Relaxed structures from a DFT study of the reaction SiH2Cl2(g) → SiH2Cl* + Cl* (dissociative adsorption) at the two atoms of one dimer (bare Si and bare Si) on otherwise H-covered Si(001)-2×1

They can include metastable forms and reference structures, such as a clean host or a free molecule. Learned potentials proposed many of the starting structures, and made any amorphous part.

A slab (Cl2H48Si113), relaxed in r2SCAN+rVV10 with the first 64 atoms held:
163
Lattice="15.3748 0 0 0 15.3748 0 0 0 27.5" pbc="T T F"
H 1.922 0.789 6
H 5.766 0.789 6
H 9.609 0.789 6
H 13.453 0.789 6
H 1.922 3.055 6
H 5.766 3.055 6
H 9.609 3.055 6
H 13.453 3.055 6
H 1.922 4.633 6
H 5.766 4.633 6
H 9.609 4.633 6
H 13.453 4.633 6
H 1.922 6.899 6
H 5.766 6.899 6
H 9.609 6.899 6
H 13.453 6.899 6
H 1.922 8.476 6
H 5.766 8.476 6
H 9.609 8.476 6
H 13.453 8.476 6
H 1.922 10.742 6
H 5.766 10.742 6
H 9.609 10.742 6
H 13.453 10.742 6
H 1.922 12.32 6
H 5.766 12.32 6
H 9.609 12.32 6
H 13.453 12.32 6
H 1.922 14.586 6
H 5.766 14.586 6
H 9.609 14.586 6
H 13.453 14.586 6
Si 1.922 1.922 6.968
Si 5.766 1.922 6.968
Si 9.609 1.922 6.968
Si 13.453 1.922 6.968
Si 1.922 5.766 6.968
Si 5.766 5.766 6.968
Si 9.609 5.766 6.968
Si 13.453 5.766 6.968
Si 1.922 9.609 6.968
Si 5.766 9.609 6.968
Si 9.609 9.609 6.968
Si 13.453 9.609 6.968
Si 1.922 13.453 6.968
Si 5.766 13.453 6.968
Si 9.609 13.453 6.968
Si 13.453 13.453 6.968
Si 0 1.922 8.327
Si 3.844 1.922 8.327
Si 7.687 1.922 8.327
Si 11.531 1.922 8.327
Si 0 5.766 8.327
Si 3.844 5.766 8.327
Si 7.687 5.766 8.327
Si 11.531 5.766 8.327
Si 0 9.609 8.327
Si 3.844 9.609 8.327
Si 7.687 9.609 8.327
Si 11.531 9.609 8.327
Si 0 13.453 8.327
Si 3.844 13.453 8.327
Si 7.687 13.453 8.327
Si 11.531 13.453 8.327
Si 3.874 0 9.683
Si 7.654 0 9.684
Si 11.561 0 9.686
Si 15.338 0 9.687
Si 3.88 3.843 9.683
Si 7.658 3.843 9.682
Si 11.568 3.843 9.682
Si 15.34 3.845 9.687
Si 3.878 7.687 9.682
Si 7.651 7.687 9.683
Si 11.558 7.687 9.685
Si 15.341 7.687 9.685
Si 3.881 11.531 9.683
Si 7.659 11.532 9.682
Si 11.568 11.532 9.682
Si 15.341 11.53 9.687
Si 1.919 0 10.96
Si 9.608 0 10.962
Si 1.924 3.841 10.954
Si 9.616 3.839 10.952
Si 1.923 7.687 10.955
Si 9.604 7.687 10.961
Si 1.924 11.534 10.954
Si 9.617 11.536 10.953
Si 5.763 0 11.123
Si 13.448 0 11.132
Si 5.77 3.844 11.123
Si 13.45 3.846 11.133
Si 5.763 7.687 11.124
Si 13.447 7.688 11.126
Si 5.77 11.531 11.123
Si 13.451 11.529 11.133
Si 1.92 1.923 12.276
Si 9.604 1.923 12.275
Si 1.93 5.763 12.267
Si 9.573 5.761 12.272
Si 1.93 9.612 12.268
Si 9.573 9.613 12.273
Si 1.92 13.452 12.275
Si 9.605 13.451 12.275
Si 5.765 1.921 12.522
Si 13.446 1.925 12.537
Si 5.786 5.762 12.521
Si 13.447 5.775 12.537
Si 5.786 9.612 12.521
Si 13.448 9.6 12.537
Si 5.765 13.453 12.522
Si 13.446 13.45 12.537
Si 3.753 5.757 13.749
Si 3.754 9.618 13.749
Si 0.107 1.923 13.771
Si 3.736 1.922 13.765
Si 7.79 1.929 13.767
Si 11.411 1.926 13.776
Si 11.402 5.745 13.775
Si 0.117 5.762 13.764
Si 7.793 5.837 13.79
Si 7.794 9.537 13.791
Si 0.117 9.613 13.765
Si 11.404 9.63 13.776
Si 7.79 13.446 13.767
Si 11.411 13.449 13.777
Si 0.108 13.452 13.771
Si 3.736 13.454 13.765
Si 10.441 7.688 14.694
Si 0.79 7.687 14.943
Si 0.72 0 14.989
Si 3.128 0 14.986
Si 8.392 0 14.982
Si 10.8 0 14.992
Si 0.726 3.845 14.99
Si 3.135 3.847 14.984
Si 10.767 3.839 15
Si 8.358 3.872 14.975
Si 3.183 7.688 14.961
Si 0.727 11.531 14.99
Si 3.135 11.528 14.983
Si 8.359 11.503 14.975
Si 10.767 11.536 15.001
Si 8.152 7.687 15.249
H 13.536 6.461 16.176
H 13.554 8.959 16.256
H 0.185 -0.001 16.384
H 3.663 0 16.38
H 7.857 -0.001 16.377
H 11.333 0 16.386
H 7.84 3.849 16.376
H 0.187 3.858 16.384
H 3.669 3.851 16.378
H 11.317 3.861 16.389
H 0.318 7.685 16.367
H 3.688 7.688 16.366
H 0.19 11.52 16.384
H 3.669 11.526 16.377
H 7.84 11.526 16.376
H 11.317 11.515 16.39
Si 13.27 7.688 16.942
Cl 11.185 7.69 17.192
Cl 14.071 7.621 18.804

A slab (Cl2H48Si113), relaxed in r2SCAN+rVV10 with the first 64 atoms held:
163
Lattice="15.3748 0 0 0 15.3748 0 0 0 27.5" pbc="T T F"
H 1.922 0.789 6
H 5.766 0.789 6
H 9.609 0.789 6
H 13.453 0.789 6
H 1.922 3.055 6
H 5.766 3.055 6
H 9.609 3.055 6
H 13.453 3.055 6
H 1.922 4.633 6
H 5.766 4.633 6
H 9.609 4.633 6
H 13.453 4.633 6
H 1.922 6.899 6
H 5.766 6.899 6
H 9.609 6.899 6
H 13.453 6.899 6
H 1.922 8.476 6
H 5.766 8.476 6
H 9.609 8.476 6
H 13.453 8.476 6
H 1.922 10.742 6
H 5.766 10.742 6
H 9.609 10.742 6
H 13.453 10.742 6
H 1.922 12.32 6
H 5.766 12.32 6
H 9.609 12.32 6
H 13.453 12.32 6
H 1.922 14.586 6
H 5.766 14.586 6
H 9.609 14.586 6
H 13.453 14.586 6
Si 1.922 1.922 6.968
Si 5.766 1.922 6.968
Si 9.609 1.922 6.968
Si 13.453 1.922 6.968
Si 1.922 5.766 6.968
Si 5.766 5.766 6.968
Si 9.609 5.766 6.968
Si 13.453 5.766 6.968
Si 1.922 9.609 6.968
Si 5.766 9.609 6.968
Si 9.609 9.609 6.968
Si 13.453 9.609 6.968
Si 1.922 13.453 6.968
Si 5.766 13.453 6.968
Si 9.609 13.453 6.968
Si 13.453 13.453 6.968
Si 0 1.922 8.327
Si 3.844 1.922 8.327
Si 7.687 1.922 8.327
Si 11.531 1.922 8.327
Si 0 5.766 8.327
Si 3.844 5.766 8.327
Si 7.687 5.766 8.327
Si 11.531 5.766 8.327
Si 0 9.609 8.327
Si 3.844 9.609 8.327
Si 7.687 9.609 8.327
Si 11.531 9.609 8.327
Si 0 13.453 8.327
Si 3.844 13.453 8.327
Si 7.687 13.453 8.327
Si 11.531 13.453 8.327
Si 3.875 0 9.683
Si 7.653 0 9.684
Si 11.562 0 9.685
Si 15.341 0 9.685
Si 3.882 3.845 9.687
Si 7.653 3.843 9.683
Si 11.567 3.842 9.68
Si 15.345 3.844 9.684
Si 3.878 7.687 9.685
Si 7.649 7.687 9.685
Si 11.557 7.687 9.685
Si 15.344 7.687 9.684
Si 3.882 11.53 9.687
Si 7.653 11.532 9.684
Si 11.567 11.532 9.681
Si 15.345 11.531 9.684
Si 9.612 3.837 10.948
Si 9.612 11.538 10.949
Si 1.921 0 10.958
Si 9.608 -0.001 10.959
Si 1.925 3.845 10.959
Si 1.923 7.687 10.959
Si 9.603 7.687 10.96
Si 1.925 11.53 10.959
Si 5.763 0 11.124
Si 13.45 -0.001 11.128
Si 13.454 3.841 11.123
Si 5.77 3.852 11.135
Si 5.763 7.687 11.133
Si 13.45 7.687 11.119
Si 5.77 11.523 11.135
Si 13.454 11.534 11.123
Si 1.921 1.923 12.274
Si 9.605 1.922 12.271
Si 1.924 5.766 12.276
Si 9.572 5.757 12.267
Si 1.924 9.609 12.275
Si 9.573 9.616 12.267
Si 1.921 13.453 12.274
Si 9.605 13.452 12.274
Si 5.764 1.922 12.524
Si 13.452 1.923 12.529
Si 5.783 5.773 12.546
Si 13.459 5.767 12.519
Si 5.782 9.602 12.544
Si 13.46 9.608 12.519
Si 5.764 13.453 12.524
Si 13.45 13.451 12.532
Si 11.419 5.73 13.743
Si 11.42 9.648 13.743
Si 0.109 1.922 13.768
Si 3.734 1.923 13.768
Si 7.792 1.926 13.764
Si 11.417 1.922 13.766
Si 0.11 5.765 13.77
Si 3.738 5.769 13.769
Si 7.808 5.838 13.808
Si 7.806 9.543 13.804
Si 0.11 9.609 13.769
Si 3.739 9.606 13.768
Si 7.792 13.448 13.766
Si 0.109 13.453 13.768
Si 3.734 13.452 13.767
Si 11.416 13.45 13.771
Si 10.511 7.69 14.639
Si 0.717 0 14.987
Si 3.126 0 14.986
Si 8.397 0.001 14.983
Si 10.806 0 14.988
Si 0.718 3.843 14.988
Si 3.127 3.846 14.987
Si 10.781 3.835 14.987
Si 8.372 3.863 14.976
Si 0.715 7.687 14.99
Si 3.124 7.688 14.991
Si 0.719 11.532 14.987
Si 3.128 11.529 14.986
Si 8.37 11.512 14.979
Si 10.777 11.536 14.994
Si 8.236 7.694 15.25
H 0.182 0 16.381
H 3.66 0 16.381
H 7.864 0.001 16.378
H 11.342 0.003 16.381
H 0.18 3.845 16.382
H 3.659 3.843 16.382
H 7.86 3.831 16.38
H 11.341 3.855 16.373
H 0.172 7.687 16.382
H 3.653 7.688 16.387
H 0.182 11.53 16.381
H 3.66 11.533 16.381
H 7.855 11.536 16.381
H 11.333 11.508 16.38
Cl 11.718 7.697 17.018
H 9.62 5.726 17.346
Si 10.189 6.812 18.153
H 9.268 7.877 18.564
Cl 11.116 6.03 19.792

A slab (Cl2H48Si113), relaxed in r2SCAN+rVV10 with the first 64 atoms held:
163
Lattice="15.3748 0 0 0 15.3748 0 0 0 27.5" pbc="T T F"
H 1.922 0.789 6
H 5.766 0.789 6
H 9.609 0.789 6
H 13.453 0.789 6
H 1.922 3.055 6
H 5.766 3.055 6
H 9.609 3.055 6
H 13.453 3.055 6
H 1.922 4.633 6
H 5.766 4.633 6
H 9.609 4.633 6
H 13.453 4.633 6
H 1.922 6.899 6
H 5.766 6.899 6
H 9.609 6.899 6
H 13.453 6.899 6
H 1.922 8.476 6
H 5.766 8.476 6
H 9.609 8.476 6
H 13.453 8.476 6
H 1.922 10.742 6
H 5.766 10.742 6
H 9.609 10.742 6
H 13.453 10.742 6
H 1.922 12.32 6
H 5.766 12.32 6
H 9.609 12.32 6
H 13.453 12.32 6
H 1.922 14.586 6
H 5.766 14.586 6
H 9.609 14.586 6
H 13.453 14.586 6
Si 1.922 1.922 6.968
Si 5.766 1.922 6.968
Si 9.609 1.922 6.968
Si 13.453 1.922 6.968
Si 1.922 5.766 6.968
Si 5.766 5.766 6.968
Si 9.609 5.766 6.968
Si 13.453 5.766 6.968
Si 1.922 9.609 6.968
Si 5.766 9.609 6.968
Si 9.609 9.609 6.968
Si 13.453 9.609 6.968
Si 1.922 13.453 6.968
Si 5.766 13.453 6.968
Si 9.609 13.453 6.968
Si 13.453 13.453 6.968
Si 0 1.922 8.327
Si 3.844 1.922 8.327
Si 7.687 1.922 8.327
Si 11.531 1.922 8.327
Si 0 5.766 8.327
Si 3.844 5.766 8.327
Si 7.687 5.766 8.327
Si 11.531 5.766 8.327
Si 0 9.609 8.327
Si 3.844 9.609 8.327
Si 7.687 9.609 8.327
Si 11.531 9.609 8.327
Si 0 13.453 8.327
Si 3.844 13.453 8.327
Si 7.687 13.453 8.327
Si 11.531 13.453 8.327
Si 3.875 0 9.683
Si 7.653 0 9.684
Si 11.562 0 9.685
Si 15.34 0 9.686
Si 3.882 3.845 9.687
Si 7.653 3.843 9.683
Si 11.569 3.842 9.679
Si 15.345 3.844 9.684
Si 3.878 7.687 9.685
Si 7.649 7.687 9.685
Si 11.556 7.687 9.686
Si 15.342 7.687 9.684
Si 3.881 11.529 9.687
Si 7.652 11.532 9.682
Si 11.569 11.533 9.678
Si 15.345 11.531 9.684
Si 9.614 3.834 10.945
Si 9.614 11.543 10.942
Si 1.921 0 10.959
Si 9.608 0 10.96
Si 1.925 3.844 10.959
Si 1.922 7.687 10.958
Si 9.601 7.687 10.964
Si 1.925 11.53 10.959
Si 5.763 0 11.124
Si 13.449 0 11.129
Si 13.454 3.841 11.124
Si 5.77 3.851 11.135
Si 5.763 7.687 11.133
Si 13.448 7.687 11.121
Si 5.77 11.524 11.134
Si 13.454 11.534 11.123
Si 1.921 1.922 12.274
Si 9.606 1.923 12.272
Si 1.925 5.766 12.275
Si 9.575 5.752 12.269
Si 1.924 9.608 12.275
Si 9.575 9.624 12.262
Si 1.921 13.452 12.274
Si 9.605 13.452 12.272
Si 5.764 1.922 12.525
Si 13.449 1.923 12.532
Si 5.782 5.772 12.547
Si 13.457 5.766 12.522
Si 5.78 9.603 12.544
Si 13.458 9.608 12.52
Si 5.763 13.453 12.524
Si 13.449 13.451 12.532
Si 11.419 9.649 13.747
Si 0.108 1.922 13.768
Si 3.734 1.923 13.767
Si 7.792 1.927 13.765
Si 11.414 1.925 13.77
Si 11.421 5.723 13.754
Si 0.111 5.765 13.768
Si 3.738 5.768 13.769
Si 7.808 5.824 13.807
Si 7.808 9.549 13.798
Si 0.11 9.609 13.769
Si 3.737 9.606 13.769
Si 7.791 13.449 13.765
Si 0.108 13.453 13.768
Si 3.734 13.452 13.767
Si 11.415 13.45 13.771
Si 10.482 7.687 14.591
Si 0.717 0 14.987
Si 3.126 0 14.986
Si 8.397 0.001 14.981
Si 10.805 0 14.987
Si 0.718 3.843 14.988
Si 3.127 3.845 14.987
Si 10.778 3.833 15.002
Si 8.371 3.857 14.986
Si 0.715 7.687 14.989
Si 3.123 7.687 14.991
Si 0.718 11.531 14.987
Si 3.127 11.529 14.986
Si 8.369 11.514 14.979
Si 10.775 11.537 14.995
Si 8.24 7.691 15.228
H 0.182 -0.001 16.381
H 3.659 0 16.381
H 7.862 0 16.376
H 11.339 0.001 16.381
H 0.18 3.846 16.381
H 3.659 3.843 16.382
H 7.846 3.824 16.384
H 11.342 3.853 16.384
H 0.174 7.687 16.381
H 3.653 7.688 16.386
H 0.18 11.528 16.381
H 3.658 11.532 16.382
H 7.853 11.536 16.381
H 11.328 11.51 16.382
Cl 11.951 7.727 17.156
H 9.422 8.702 18.141
Cl 9.542 5.826 18.481
Si 10.395 7.668 18.52
H 11.01 7.885 19.84
